Relaxed point defects in Ca2Hf7O16 (R-3)

Each is one defect in a periodic cell, named by the atoms that it adds and removes. Nearby atoms may have rearranged, and its site needn't be the most stable one. Unless it was free, the lattice is the bulk crystal's, which may come from another functional.

O in place of one Ca atom (Ca5Hf21O49, charge -3, atomic moments summing to 0.9 μB), loosely relaxed in r2SCAN:
75
Lattice="-3.1636 -1.8265 -8.785 -9.4907 -5.4794 0 -9.4907 5.4794 0" pbc="T T T"
Ca -9.386 -5.399 -8.749
O -11.594 -5.742 -7.786
O -14.964 -3.515 -7.785
O -17.624 -1.772 -7.787
O -11.378 -1.706 -7.787
O -8.567 -0.27 -7.774
O -11.783 2.066 -7.789
O -8.883 -3.298 -7.631
O -4.743 -1.629 -7.631
O -14.855 -0.548 -7.645
O -6.338 -3.646 -6.658
O -12.643 -3.657 -6.443
O -9.494 1.831 -6.388
O -12.693 0.024 -6.258
O -6.336 -0.049 -6.259
O -18.935 0.023 -6.242
Hf -11.451 -5.254 -5.829
Hf -14.637 -3.899 -5.836
Hf -8.283 -3.818 -5.799
Hf -5.497 -1.872 -5.812
Hf -18.158 -1.822 -5.826
Hf -11.877 -1.811 -5.835
Hf -14.695 0.227 -5.819
Hf -8.314 0.207 -5.833
Hf -11.492 1.624 -5.833
O -16.764 -3.343 -5.28
O -7.861 -1.846 -5.284
O -16.616 -0.381 -5.295
O -10.333 -0.251 -5.268
O -13.504 2.233 -5.306
O -10.869 3.593 -5.275
O -10.497 -3.329 -5.222
O -13.997 -1.957 -5.235
O -3.966 -0.188 -5.227
O -6.33 -3.641 -4.534
O -18.156 -1.624 -3.678
O -8.135 0.116 -3.657
O -11.684 1.482 -3.683
O -11.237 -5.412 -3.649
O -8.608 -4.048 -3.599
O -11.834 -1.574 -3.627
O -5.547 -1.437 -3.636
O -14.359 0.011 -3.637
O -5.39 1.527 -3.64
Hf -10.655 -3.449 -3.067
Hf -13.841 -2.058 -3.054
Hf -7.464 -2.069 -3.114
Hf -10.301 -0.011 -3.081
Hf -16.578 0.066 -3.098
Hf -13.84 2.004 -3.105
Hf -7.523 2.066 -3.068
Hf -10.699 3.473 -3.062
Hf -4.011 -0.027 -3.041
O -9.46 -1.835 -2.65
O -12.689 3.63 -2.682
O -15.828 -1.794 -2.625
O -12.637 -3.677 -2.527
O -9.53 1.827 -2.49
O -6.3 -3.616 -2.286
O -13.424 1.328 -1.295
O -7.296 -1.454 -1.177
O -17.148 -0.045 -1.156
O -4.69 0.069 -1.19
O -10.289 4.066 -1.229
O -10.333 -3.871 -1.116
O -13.614 -1.642 -1.09
O -10.842 -0.109 -1.137
O -7.243 1.654 -1.119
Ca -15.832 -1.814 -0.084
Ca -9.481 -1.824 -0.069
Hf -18.944 0.019 -0.064
Hf -12.65 -0.046 -0.063
Hf -6.368 0.028 -0.058
Ca -9.603 1.887 -0.051
Ca -3.162 1.71 -0.038

O in place of one Ca atom (Ca5Hf21O49, charge +1, atomic moments summing to 0.9 μB), loosely relaxed in r2SCAN:
75
Lattice="-3.1636 -1.8265 -8.785 -9.4907 -5.4794 0 -9.4907 5.4794 0" pbc="T T T"
Ca -12.649 -3.617 -8.76
Hf -9.524 -1.8 -8.772
Ca -12.713 -0.104 -8.752
O -4.948 -2.014 -7.942
O -11.814 2.124 -7.774
O -11.614 -5.696 -7.705
O -14.939 -3.494 -7.745
O -17.595 -1.791 -7.73
O -11.349 -1.779 -7.717
O -14.865 -0.485 -7.654
O -8.591 -0.256 -7.717
O -8.796 -3.283 -7.591
O -6.293 -0.103 -6.358
O -12.637 -3.677 -6.317
O -12.661 0.007 -6.277
O -9.508 1.835 -6.331
O -6.341 -3.631 -6.204
O -18.957 0 -6.218
Hf -14.641 -3.903 -5.802
Hf -8.333 -3.823 -5.766
Hf -18.121 -1.827 -5.807
Hf -11.859 -1.817 -5.766
Hf -14.659 0.194 -5.825
Hf -8.314 0.204 -5.785
Hf -11.5 1.589 -5.82
Hf -11.437 -5.23 -5.708
Hf -5.578 -1.837 -5.596
O -16.768 -3.387 -5.231
O -14.007 -1.941 -5.209
O -16.623 -0.31 -5.205
O -10.312 -0.267 -5.224
O -3.982 -0.28 -5.226
O -13.574 2.198 -5.245
O -10.896 3.573 -5.224
O -10.473 -3.339 -5.137
O -7.734 -1.863 -5.128
O -14.437 0.061 -3.651
O -11.676 1.5 -3.675
O -11.221 -5.433 -3.583
O -8.52 -3.984 -3.567
O -18.181 -1.586 -3.589
O -11.831 -1.553 -3.58
O -5.551 -1.547 -3.597
O -8.191 0.122 -3.555
O -5.377 1.495 -3.616
Hf -10.756 3.423 -3.198
Hf -16.559 -0.009 -3.108
Hf -10.643 -3.444 -3.009
Hf -13.838 -2.066 -3.04
Hf -7.534 -2.053 -2.964
Hf -10.309 -0.005 -3.015
Hf -4.014 -0.011 -2.988
Hf -13.78 1.984 -3.013
Hf -7.553 2.057 -2.985
O -15.82 -1.83 -2.57
O -12.657 3.641 -2.598
O -12.621 -3.677 -2.502
O -9.505 -1.84 -2.502
O -15.785 1.836 -2.486
O -9.586 1.921 -2.379
O -13.48 1.362 -1.195
O -13.6 -1.618 -1.083
O -7.258 -1.536 -1.057
O -10.84 -0.078 -1.083
O -17.062 -0.033 -1.107
O -4.682 0.073 -1.15
O -7.264 1.617 -1.061
O -10.308 -3.971 -1.043
O -10.592 4.071 -0.88
Ca -3.278 1.83 -0.064
Ca -15.773 -1.85 -0.025
O -2.163 -1.182 -0.031
Hf -12.633 -0.056 -0.018
Hf -18.628 0.179 -0.014
Ca -15.544 1.976 -0.005

O in place of one Hf atom (Ca6Hf20O49, charge -2), loosely relaxed in r2SCAN:
75
Lattice="-3.1636 -1.8265 -8.785 -9.4907 -5.4794 0 -9.4907 5.4794 0" pbc="T T T"
Hf -15.811 -1.817 -8.767
Ca -9.51 -5.492 -8.739
Hf -12.597 3.63 -8.748
Ca -12.62 -3.548 -8.65
O -8.609 -3.445 -7.806
O -4.946 -1.745 -7.775
O -11.721 -5.792 -7.658
O -14.953 -3.358 -7.673
O -17.607 -1.782 -7.717
O -11.291 -1.772 -7.696
O -14.859 -0.277 -7.741
O -8.569 -0.311 -7.738
O -11.817 2.087 -7.715
O -15.802 1.825 -6.35
O -9.503 1.793 -6.403
O -12.658 -3.64 -6.252
O -12.643 -0.023 -6.265
O -6.333 0.009 -6.317
O -18.964 -0.027 -6.248
Hf -8.351 -3.847 -5.814
Hf -18.171 -1.847 -5.768
Hf -5.508 -1.807 -5.82
Hf -14.633 0.192 -5.789
Hf -8.31 0.176 -5.795
Hf -11.478 1.588 -5.758
Hf -11.418 -5.195 -5.667
Hf -14.652 -3.889 -5.738
Hf -11.782 -1.839 -5.681
O -10.345 -3.289 -5.428
O -7.698 -1.849 -5.28
O -16.596 -0.374 -5.269
O -14.069 -1.926 -5.154
O -10.3 -0.242 -5.196
O -4.023 -0.247 -5.232
O -7.36 2.077 -5.174
O -13.58 2.162 -5.229
O -10.813 3.527 -5.21
O -8.178 -3.917 -3.781
O -5.526 -1.674 -3.653
O -11.407 -5.514 -3.644
O -18.15 -1.551 -3.592
O -11.987 -1.276 -3.615
O -14.526 0.149 -3.636
O -5.483 1.373 -3.644
O -11.702 1.518 -3.604
O -8.199 -0.036 -3.526
Hf -7.484 -2.103 -3.052
Hf -16.593 -0.006 -3.054
Hf -13.779 -2.055 -2.99
Hf -10.391 -0.054 -3.003
Hf -3.95 0.027 -3.029
Hf -13.842 2.041 -3.015
Hf -7.516 2.012 -3.012
Hf -10.712 3.506 -3.038
O -15.802 -1.865 -2.551
O -3.197 -1.844 -2.48
O -9.519 1.828 -2.507
O -12.847 -3.662 -2.391
O -9.548 -2.015 -2.45
O -10.29 -3.297 -2.344
O -15.769 1.834 -2.273
O -7.332 -1.49 -1.108
O -17.217 -0.052 -1.104
O -4.584 -0.096 -1.089
O -13.436 1.536 -1.1
O -7.218 1.575 -1.068
O -10.401 4.002 -1.097
O -13.604 -1.486 -1.047
O -10.817 -0.057 -1.045
O -10.352 -3.645 -0.927
Ca -12.672 -3.599 -0.076
Ca -3.183 -1.816 -0.039
Hf -6.343 -0.029 -0.021
Ca -9.487 1.809 -0.016
Ca -6.314 3.632 -0.028

O in place of one Hf atom (Ca6Hf20O49, charge -4), loosely relaxed in r2SCAN:
75
Lattice="-3.1636 -1.8265 -8.785 -9.4907 -5.4794 0 -9.4907 5.4794 0" pbc="T T T"
Hf -12.637 -7.281 -8.782
Ca -19.012 -0.019 -8.781
O -8.586 -3.404 -7.806
O -15.023 -3.296 -7.679
O -4.925 -2.004 -7.669
O -17.646 -1.76 -7.733
O -11.308 -1.733 -7.744
O -8.603 -0.302 -7.738
O -14.91 -0.238 -7.741
O -11.76 2.034 -7.738
O -11.632 -5.87 -7.63
O -6.318 -0.004 -6.38
O -9.475 1.815 -6.377
O -12.668 -3.649 -6.339
O -12.667 -0.004 -6.285
O -18.95 0.002 -6.228
O -15.857 1.795 -6.243
Hf -14.649 -3.881 -5.793
Hf -8.396 -3.806 -5.798
Hf -18.158 -1.818 -5.774
Hf -5.534 -1.828 -5.796
Hf -14.65 0.188 -5.772
Hf -8.285 0.216 -5.795
Hf -11.481 1.609 -5.787
Hf -11.429 -5.197 -5.702
Hf -11.822 -1.828 -5.743
O -10.386 -3.263 -5.462
O -7.743 -1.829 -5.292
O -16.788 -3.352 -5.234
O -14.047 -1.917 -5.201
O -16.574 -0.441 -5.247
O -10.304 -0.212 -5.222
O -4.028 -0.239 -5.248
O -13.599 2.165 -5.215
O -10.813 3.534 -5.236
O -8.233 -3.939 -3.791
O -11.41 -5.537 -3.678
O -12.021 -1.241 -3.682
O -8.023 0.083 -3.67
O -5.403 1.442 -3.679
O -5.54 -1.653 -3.639
O -18.172 -1.57 -3.589
O -14.53 0.167 -3.628
O -11.734 1.597 -3.605
Hf -7.511 2.031 -3.053
Hf -13.773 -2.059 -3.029
Hf -7.607 -2.071 -3.045
Hf -10.389 -0.076 -3.037
Hf -16.604 0.007 -3.014
Hf -3.919 0.06 -3.045
Hf -13.878 2.089 -3.019
Hf -10.733 3.479 -3.039
O -15.783 -1.861 -2.63
O -9.477 -1.715 -2.523
O -9.503 1.795 -2.54
O -12.752 -3.627 -2.439
O -3.221 -1.809 -2.449
O -6.334 -3.634 -2.308
O -9.612 -4.106 -1.5
O -13.631 -1.478 -1.076
O -7.277 -1.512 -1.086
O -10.916 0.011 -1.075
O -4.579 -0.005 -1.102
O -13.516 1.584 -1.085
O -7.202 1.579 -1.114
O -10.408 3.915 -1.088
O -17.063 -0.169 -1.049
O -10.627 -3.714 -0.476
Ca -12.825 -3.578 -0.118
Ca -9.508 -1.773 -0.142
Ca -3.161 -1.823 -0.004
Hf -12.682 0.039 -0.006
Hf -6.348 -0.015 -0.035
Ca -9.504 1.852 -0.03
Ca -6.354 3.651 -0.011

O in place of one Hf atom (Ca6Hf20O49, charge -1, atomic moments summing to 0.9 μB), loosely relaxed in r2SCAN:
75
Lattice="-3.1636 -1.8265 -8.785 -9.4907 -5.4794 0 -9.4907 5.4794 0" pbc="T T T"
Hf -15.814 -1.834 -8.77
Ca -18.996 -0.018 -8.751
Hf -12.581 3.587 -8.724
Ca -12.61 -3.536 -8.621
O -8.6 -3.439 -7.825
O -4.942 -1.737 -7.777
O -11.744 -5.778 -7.68
O -14.942 -3.38 -7.684
O -17.596 -1.8 -7.716
O -11.285 -1.772 -7.699
O -14.862 -0.294 -7.744
O -8.573 -0.314 -7.728
O -11.798 2.072 -7.714
O -15.799 1.824 -6.357
O -9.498 1.794 -6.382
O -18.965 -0.031 -6.272
O -12.64 -0.019 -6.266
O -6.334 0.009 -6.306
O -12.658 -3.635 -6.246
Hf -8.35 -3.851 -5.821
Hf -18.166 -1.844 -5.77
Hf -5.506 -1.811 -5.825
Hf -14.634 0.187 -5.797
Hf -8.312 0.173 -5.783
Hf -11.415 -5.195 -5.688
Hf -14.653 -3.881 -5.744
Hf -11.781 -1.833 -5.685
Hf -11.475 1.584 -5.748
O -10.345 -3.294 -5.436
O -7.693 -1.854 -5.274
O -16.605 -0.358 -5.263
O -14.077 -1.917 -5.168
O -10.305 -0.244 -5.188
O -4.023 -0.242 -5.226
O -7.345 2.07 -5.153
O -13.582 2.163 -5.22
O -10.82 3.534 -5.208
O -8.212 -3.911 -3.771
O -11.395 -5.506 -3.647
O -5.529 -1.654 -3.645
O -18.154 -1.553 -3.592
O -11.996 -1.275 -3.614
O -14.519 0.133 -3.63
O -5.417 1.437 -3.602
O -11.697 1.517 -3.6
O -8.217 -0.045 -3.514
Hf -7.476 -2.095 -3.069
Hf -16.601 0.002 -3.056
Hf -13.802 -2.031 -3.01
Hf -10.406 -0.027 -3.003
Hf -3.926 0.007 -3.049
Hf -13.842 2.032 -3.014
Hf -7.521 2.025 -3
Hf -10.704 3.504 -3.033
O -15.814 -1.851 -2.543
O -3.199 -1.846 -2.477
O -9.521 1.835 -2.496
O -12.739 -3.648 -2.427
O -9.616 -2.067 -2.448
O -10.347 -3.311 -2.337
O -15.771 1.838 -2.293
O -13.605 -1.524 -1.051
O -7.355 -1.479 -1.129
O -17.227 -0.041 -1.106
O -4.569 -0.022 -1.109
O -13.438 1.518 -1.106
O -7.218 1.579 -1.064
O -10.403 4.004 -1.093
O -10.356 -3.651 -0.968
O -10.808 -0.077 -1.047
Ca -12.712 -3.614 -0.021
Ca -3.176 -1.829 -0.033
Hf -6.347 -0.022 -0.023
Ca -9.485 1.796 -0.011
Ca -6.31 3.63 -0.022

O in place of one Hf atom (Ca6Hf20O49, charge -3, atomic moments summing to 0.9 μB), loosely relaxed in r2SCAN:
75
Lattice="-3.1636 -1.8265 -8.785 -9.4907 -5.4794 0 -9.4907 5.4794 0" pbc="T T T"
Ca -9.505 -5.474 -8.765
Hf -12.618 3.594 -8.758
O -8.59 -3.403 -7.795
O -11.704 -5.837 -7.682
O -14.967 -3.35 -7.717
O -4.959 -1.868 -7.742
O -17.626 -1.774 -7.722
O -11.3 -1.737 -7.726
O -14.899 -0.267 -7.728
O -8.581 -0.278 -7.743
O -11.795 2.064 -7.717
O -6.323 0.013 -6.352
O -9.493 1.812 -6.372
O -12.66 -3.631 -6.323
O -18.966 -0.008 -6.265
O -12.654 -0.004 -6.27
O -15.828 1.816 -6.292
Hf -14.644 -3.871 -5.783
Hf -8.373 -3.829 -5.797
Hf -18.169 -1.818 -5.769
Hf -5.533 -1.81 -5.798
Hf -14.64 0.197 -5.778
Hf -8.287 0.217 -5.785
Hf -11.432 -5.194 -5.713
Hf -11.798 -1.827 -5.709
Hf -11.479 1.595 -5.747
O -10.377 -3.286 -5.445
O -7.722 -1.837 -5.294
O -4.022 -0.224 -5.25
O -16.796 -3.344 -5.223
O -14.057 -1.912 -5.185
O -16.603 -0.375 -5.249
O -10.293 -0.228 -5.199
O -13.594 2.178 -5.233
O -10.817 3.54 -5.229
O -8.236 -3.914 -3.773
O -11.419 -5.537 -3.679
O -5.524 -1.65 -3.651
O -12 -1.265 -3.653
O -5.409 1.445 -3.665
O -18.172 -1.55 -3.586
O -8.036 0.069 -3.649
O -14.532 0.174 -3.635
O -11.731 1.579 -3.608
Hf -13.768 -2.064 -3.009
Hf -7.588 -2.046 -3.039
Hf -10.354 -0.114 -3.014
Hf -16.594 0.017 -3.033
Hf -3.93 0.053 -3.036
Hf -7.504 2.035 -3.041
Hf -13.873 2.089 -3.015
Hf -10.731 3.461 -3.039
O -15.788 -1.844 -2.591
O -9.5 1.793 -2.559
O -9.457 -1.762 -2.453
O -3.209 -1.815 -2.452
O -12.76 -3.639 -2.408
O -6.327 -3.627 -2.307
O -9.996 -4.365 -1.803
O -13.624 -1.487 -1.06
O -7.261 -1.5 -1.074
O -17.144 -0.097 -1.063
O -10.883 0.026 -1.055
O -4.564 -0.024 -1.086
O -13.502 1.569 -1.086
O -7.205 1.591 -1.098
O -10.41 3.881 -1.066
O -10.491 -3.706 -0.723
Ca -12.797 -3.59 -0.056
Ca -15.83 -1.823 -0.022
Ca -3.181 -1.821 -0.007
Ca -9.474 -1.641 -0.034
Hf -12.675 0.031 -0.001
Hf -6.335 -0.009 -0.027
Ca -9.507 1.842 -0.033

Ca in place of one O atom (Ca7Hf21O47, charge +2), loosely relaxed in r2SCAN:
75
Lattice="-3.1636 -1.8265 -8.785 -9.4907 -5.4794 0 -9.4907 5.4794 0" pbc="T T T"
Ca -12.611 -3.576 -8.763
Hf -21.867 -1.838 -8.703
Ca -16.016 -5.124 -8.612
Ca -16.044 1.514 -8.62
O -4.861 -1.748 -7.771
O -11.679 -5.714 -7.738
O -8.634 -3.41 -7.712
O -14.969 -3.328 -7.694
O -17.585 -1.777 -7.706
O -11.295 -1.793 -7.724
O -14.918 -0.291 -7.702
O -8.578 -0.281 -7.699
O -11.708 2.029 -7.726
O -12.652 -3.649 -6.301
O -6.32 -3.647 -6.346
O -12.654 0.008 -6.281
O -6.325 0.019 -6.283
O -9.478 1.824 -6.284
O -18.973 -0.001 -6.242
Hf -11.445 -5.259 -5.757
Hf -8.324 -3.856 -5.755
Hf -14.657 -3.821 -5.789
Hf -18.142 -1.819 -5.785
Hf -11.847 -1.801 -5.792
Hf -5.505 -1.816 -5.838
Hf -14.619 0.212 -5.754
Hf -8.31 0.193 -5.742
Hf -11.462 1.58 -5.747
O -3.993 -0.262 -5.256
O -16.761 -3.336 -5.187
O -10.438 -3.327 -5.207
O -14.035 -1.882 -5.191
O -7.706 -1.894 -5.211
O -10.321 -0.255 -5.182
O -16.627 -0.217 -5.176
O -13.603 2.163 -5.207
O -10.887 3.576 -5.205
O -11.301 -5.392 -3.593
O -8.532 -3.949 -3.601
O -18.143 -1.587 -3.608
O -11.827 -1.586 -3.599
O -5.505 -1.565 -3.643
O -14.409 0.086 -3.589
O -8.108 0.054 -3.577
O -11.698 1.5 -3.595
O -5.362 1.528 -3.616
Hf -4.137 -0.046 -3.167
Hf -10.63 -3.396 -3.086
Hf -10.633 3.402 -3.074
Hf -13.816 -2.033 -3.009
Hf -7.525 -2.027 -3.014
Hf -16.604 0.005 -3.028
Hf -10.307 -0.022 -2.996
Hf -13.802 2.049 -3.039
Hf -7.495 2.054 -3.018
O -15.805 -1.819 -2.552
O -6.31 -3.628 -2.515
O -9.509 -1.848 -2.453
O -3.132 -1.789 -2.487
O -9.486 1.809 -2.489
O -12.622 -3.673 -2.415
O -4.606 -0.046 -1.152
O -13.597 -1.511 -1.068
O -7.248 -1.52 -1.088
O -10.859 -0.009 -1.067
Ca -2.287 0.042 -1.121
O -13.542 1.559 -1.092
O -7.187 1.58 -1.083
O -10.254 3.985 -1.139
O -17.03 -0.02 -1.02
Ca -6.34 -3.635 -0.03
Hf -12.655 0.029 -0.017
Hf -6.334 0.009 -0.015
Ca -9.463 1.831 -0.024
Ca -6.328 3.637 -0.003

Ca in place of one O atom (Ca7Hf21O47, charge +4), loosely relaxed in r2SCAN:
75
Lattice="-3.1636 -1.8265 -8.785 -9.4907 -5.4794 0 -9.4907 5.4794 0" pbc="T T T"
Ca -12.618 -0.034 -8.775
Hf -21.96 -1.803 -8.716
Ca -15.968 1.442 -8.651
Ca -16.085 -5.208 -8.508
O -8.584 -3.397 -7.811
O -11.291 -1.808 -7.755
O -4.99 -1.752 -7.826
O -11.741 -5.689 -7.741
O -14.958 -3.391 -7.736
O -17.611 -1.903 -7.735
O -14.932 -0.358 -7.735
O -8.669 -0.24 -7.665
O -11.722 2.142 -7.682
O -15.827 1.799 -6.394
O -12.677 -3.632 -6.314
O -19.004 -0.025 -6.3
O -12.64 0.028 -6.316
O -6.389 0.033 -6.242
O -9.539 1.86 -6.073
Hf -8.351 -3.853 -5.858
Hf -5.559 -1.834 -5.901
Hf -11.509 -5.245 -5.789
Hf -14.671 -3.799 -5.813
Hf -18.117 -1.795 -5.792
Hf -11.841 -1.817 -5.826
Hf -14.635 0.19 -5.821
Hf -8.367 0.188 -5.712
Hf -11.55 1.643 -5.727
O -10.399 -3.339 -5.308
O -14.063 -1.823 -5.283
O -4.072 -0.285 -5.342
O -7.738 -1.911 -5.239
O -16.655 -0.232 -5.192
O -13.637 2.153 -5.216
O -16.709 -3.284 -5.145
O -10.379 -0.315 -5.107
O -11.016 3.703 -5.064
O -5.544 -1.628 -3.699
O -8.552 -3.961 -3.639
O -14.622 -3.808 -3.597
O -11.894 -1.897 -3.566
O -18.209 -1.589 -3.587
O -14.429 0.075 -3.615
O -8.057 0.089 -3.586
O -11.735 1.475 -3.557
O -11.775 -4.966 -3.502
Hf -4.298 -0.142 -3.268
Hf -10.467 -3.386 -3.169
Hf -13.923 -1.856 -3.116
Hf -7.512 -2.017 -3.044
Hf -16.661 0.014 -3.046
Hf -10.296 -0.008 -2.989
Hf -13.827 2.03 -3.044
Hf -7.523 2.079 -3.01
Hf -10.653 3.298 -3.035
O -6.333 -3.652 -2.532
O -15.866 -1.781 -2.514
O -9.461 -1.78 -2.511
O -3.183 -1.774 -2.505
O -9.489 1.778 -2.448
O -4.597 0.257 -1.258
O -10.359 -3.941 -1.217
O -13.507 -1.665 -1.159
Ca -2.395 0.017 -1.202
O -7.183 -1.49 -1.148
O -10.888 -0.056 -1.091
O -17.162 0.021 -1.074
O -13.559 1.497 -1.118
O -7.225 1.61 -1.08
O -10.322 3.99 -1.149
Ca -6.369 -3.63 -0.05
Hf -12.667 -0.053 -0.055
Ca -9.512 -1.806 -0.014
Hf -6.359 0.042 -0.044
Ca -6.375 3.656 -0.02

Ca in place of one O atom (Ca7Hf21O47, charge -2), loosely relaxed in r2SCAN:
75
Lattice="-3.1636 -1.8265 -8.785 -9.4907 -5.4794 0 -9.4907 5.4794 0" pbc="T T T"
Hf -15.814 -1.816 -8.757
Ca -9.545 -5.471 -8.673
Ca -6.346 -3.657 -8.743
Hf -9.472 -1.819 -8.732
Ca -12.619 -0.039 -8.617
Ca -6.328 0.047 -8.616
O -8.709 -3.47 -7.673
O -17.588 -1.65 -7.665
O -14.819 -0.293 -7.659
O -11.816 2.054 -7.675
O -11.766 -5.854 -7.633
O -15.038 -3.377 -7.648
O -4.949 -1.78 -7.63
O -11.215 -1.667 -7.63
O -8.428 -0.461 -7.624
O -12.65 -3.565 -6.62
O -9.362 1.751 -6.648
O -6.421 -3.663 -6.361
Ca -12.636 3.557 -6.292
O -9.556 -5.497 -6.12
O -12.608 0.032 -6.09
O -6.317 0.041 -6.142
Hf -11.485 -4.933 -5.651
Hf -8.361 -3.915 -5.729
Hf -14.551 -3.821 -5.675
Hf -18.172 -1.905 -5.708
Hf -11.899 -1.861 -5.671
Hf -5.81 -1.835 -5.663
Hf -14.633 0.221 -5.722
Hf -11.103 1.367 -5.653
Hf -8.295 0.281 -5.643
O -16.697 -3.284 -5.166
O -10.36 -3.229 -5.202
O -14.095 -1.848 -5.184
O -10.23 -0.417 -5.185
O -16.64 -0.249 -5.168
O -3.974 -0.206 -5.202
O -10.785 3.462 -5.203
O -7.767 -1.911 -5.121
O -13.833 2.147 -5.124
O -11.229 -5.44 -3.559
O -8.498 -3.978 -3.567
O -5.539 -1.58 -3.571
O -14.462 0.108 -3.566
O -11.754 1.471 -3.564
O -18.162 -1.534 -3.53
O -11.853 -1.492 -3.514
O -8.029 0.036 -3.475
O -5.382 1.464 -3.535
Hf -10.82 -3.387 -3.055
Hf -10.67 3.322 -3.083
Hf -13.794 -2.136 -3.019
Hf -16.575 -0.011 -3.036
Hf -3.89 0.034 -3.025
Hf -10.229 0.088 -2.986
Hf -7.589 2.04 -3.016
Hf -13.818 2.106 -2.98
Hf -7.545 -2.066 -2.905
O -15.81 -1.848 -2.572
O -9.536 -1.822 -2.566
O -15.809 1.829 -2.339
O -12.666 -3.661 -2.118
O -9.487 1.855 -2.115
O -10.31 -3.867 -1.095
O -13.628 -1.439 -1.072
O -4.539 -0.262 -1.12
O -17.198 -0.085 -1.085
O -7.079 1.563 -1.066
O -13.381 1.688 -1.076
O -10.599 4.042 -1.146
O -7.352 -1.559 -0.985
O -10.872 -0.072 -1.043
Hf -9.531 -5.48 -0.259
Ca -15.803 -1.835 -0.136
Ca -9.553 -1.797 -0.093

Ca in place of one O atom (Ca7Hf21O47, charge -4), relaxed in r2SCAN:
75
Lattice="-3.1636 -1.8265 -8.785 -9.4907 -5.4794 0 -9.4907 5.4794 0" pbc="T T T"
Hf -15.812 -1.807 -8.76
Hf -9.474 -1.84 -8.73
Ca -9.538 -5.443 -8.586
Ca -12.635 -0.048 -8.601
Ca -6.308 0.002 -8.591
O -11.721 -5.802 -7.658
O -4.941 -1.768 -7.657
O -17.596 -1.66 -7.67
O -11.861 2.08 -7.686
O -15.06 -3.413 -7.641
O -8.755 -3.439 -7.624
O -11.223 -1.659 -7.634
O -8.429 -0.426 -7.645
O -14.814 -0.34 -7.644
O -6.414 -3.682 -6.586
O -12.649 -3.553 -6.612
O -9.409 1.757 -6.642
Ca -3.172 -1.826 -6.338
O -9.522 -5.483 -6.071
O -12.638 0.022 -6.097
O -6.303 -0.024 -6.08
Hf -8.263 -3.91 -5.652
Hf -14.563 -3.84 -5.679
Hf -18.188 -1.909 -5.702
Hf -11.915 -1.85 -5.662
Hf -14.687 0.28 -5.686
Hf -8.294 0.279 -5.664
Hf -11.172 1.393 -5.653
Hf -11.448 -4.902 -5.636
Hf -5.853 -1.975 -5.609
O -16.709 -3.302 -5.182
O -10.35 -3.212 -5.19
O -14.096 -1.859 -5.172
O -7.852 -1.878 -5.162
O -10.257 -0.383 -5.185
O -16.639 -0.33 -5.195
O -3.937 -0.15 -5.173
O -13.718 2.15 -5.174
O -10.82 3.483 -5.212
O -11.231 -5.434 -3.55
O -11.748 1.469 -3.561
O -8.601 -4.025 -3.493
O -18.17 -1.556 -3.547
O -11.838 -1.489 -3.504
O -5.503 -1.531 -3.527
O -14.392 0.074 -3.536
O -8.04 0.052 -3.499
O -5.381 1.48 -3.53
Hf -16.537 0.08 -3.074
Hf -10.675 3.301 -3.107
Hf -10.8 -3.378 -3.04
Hf -7.485 -2.16 -2.965
Hf -13.799 -2.122 -3.016
Hf -3.886 0.044 -3.021
Hf -10.208 0.077 -2.988
Hf -13.912 2.09 -3.026
Hf -7.59 2.054 -3.012
O -15.814 -1.818 -2.605
O -9.497 -1.824 -2.581
O -12.664 -3.653 -2.108
O -15.805 1.807 -2.098
O -9.492 1.846 -2.11
O -10.602 4.027 -1.17
O -10.312 -3.859 -1.076
O -13.64 -1.443 -1.066
O -4.527 -0.24 -1.104
O -17.23 -0.137 -1.118
O -7.076 1.588 -1.066
O -13.345 1.656 -1.109
O -7.329 -1.51 -1.025
O -10.853 -0.102 -1.033
Hf -19.024 -0.027 -0.295
Ca -15.802 -1.821 -0.145
Ca -9.497 -1.816 -0.102
Ca -12.667 3.634 -0.055

Ca in place of one O atom (Ca7Hf21O47, charge +3, atomic moments summing to 0.7 μB), loosely relaxed in r2SCAN:
75
Lattice="-3.1636 -1.8265 -8.785 -9.4907 -5.4794 0 -9.4907 5.4794 0" pbc="T T T"
Ca -12.624 -0.024 -8.772
Ca -9.549 1.836 -8.782
Hf -21.995 -1.821 -8.736
Ca -15.938 1.484 -8.658
Ca -6.622 0.222 -8.512
O -5.029 -1.72 -7.855
O -8.581 -3.408 -7.817
O -11.297 -1.813 -7.755
O -11.756 -5.703 -7.732
O -14.97 -3.405 -7.734
O -17.621 -1.869 -7.724
O -14.933 -0.359 -7.726
O -11.718 2.131 -7.67
O -8.687 -0.263 -7.647
O -15.817 1.8 -6.395
O -9.528 -5.492 -6.28
O -12.681 -3.626 -6.318
O -12.645 0.024 -6.309
O -6.402 0.032 -6.24
O -9.538 1.865 -6.117
Hf -8.34 -3.853 -5.862
Hf -5.551 -1.823 -5.911
Hf -11.532 -5.244 -5.783
Hf -14.679 -3.814 -5.811
Hf -18.142 -1.788 -5.773
Hf -11.846 -1.814 -5.825
Hf -14.64 0.187 -5.811
Hf -8.367 0.201 -5.707
Hf -11.545 1.64 -5.729
O -4.087 -0.289 -5.364
O -10.385 -3.312 -5.319
O -14.064 -1.832 -5.276
O -16.731 -3.285 -5.157
O -7.745 -1.912 -5.25
O -16.658 -0.233 -5.186
O -13.627 2.154 -5.225
O -10.378 -0.289 -5.113
O -10.987 3.699 -5.051
O -8.53 -3.948 -3.656
O -5.553 -1.643 -3.714
O -11.872 -4.837 -3.56
O -14.699 -3.795 -3.591
O -11.88 -1.841 -3.566
O -18.201 -1.606 -3.572
O -14.429 0.076 -3.61
O -8.042 0.083 -3.594
O -11.742 1.465 -3.549
Hf -10.459 -3.374 -3.19
Hf -4.312 -0.12 -3.234
Hf -7.503 -2.02 -3.053
Hf -13.923 -1.866 -3.11
Hf -16.654 0.022 -3.024
Hf -10.311 -0.017 -2.982
Hf -13.813 2.045 -3.045
Hf -7.505 2.074 -3.009
Hf -10.639 3.281 -3.01
O -6.327 -3.652 -2.507
O -15.864 -1.775 -2.514
O -9.457 -1.774 -2.508
O -3.169 -1.765 -2.547
O -9.471 1.744 -2.425
O -10.209 -4.009 -1.281
Ca -2.338 0.011 -1.337
O -4.587 0.263 -1.217
O -13.529 -1.662 -1.146
O -7.193 -1.493 -1.146
O -10.907 -0.07 -1.086
O -17.136 -0.001 -1.052
O -13.537 1.512 -1.117
O -7.204 1.613 -1.077
O -10.322 3.89 -1.061
Ca -6.363 -3.645 -0.038
Ca -9.499 -1.811 -0.015
Hf -12.678 -0.053 -0.041
Hf -6.353 0.038 -0.044
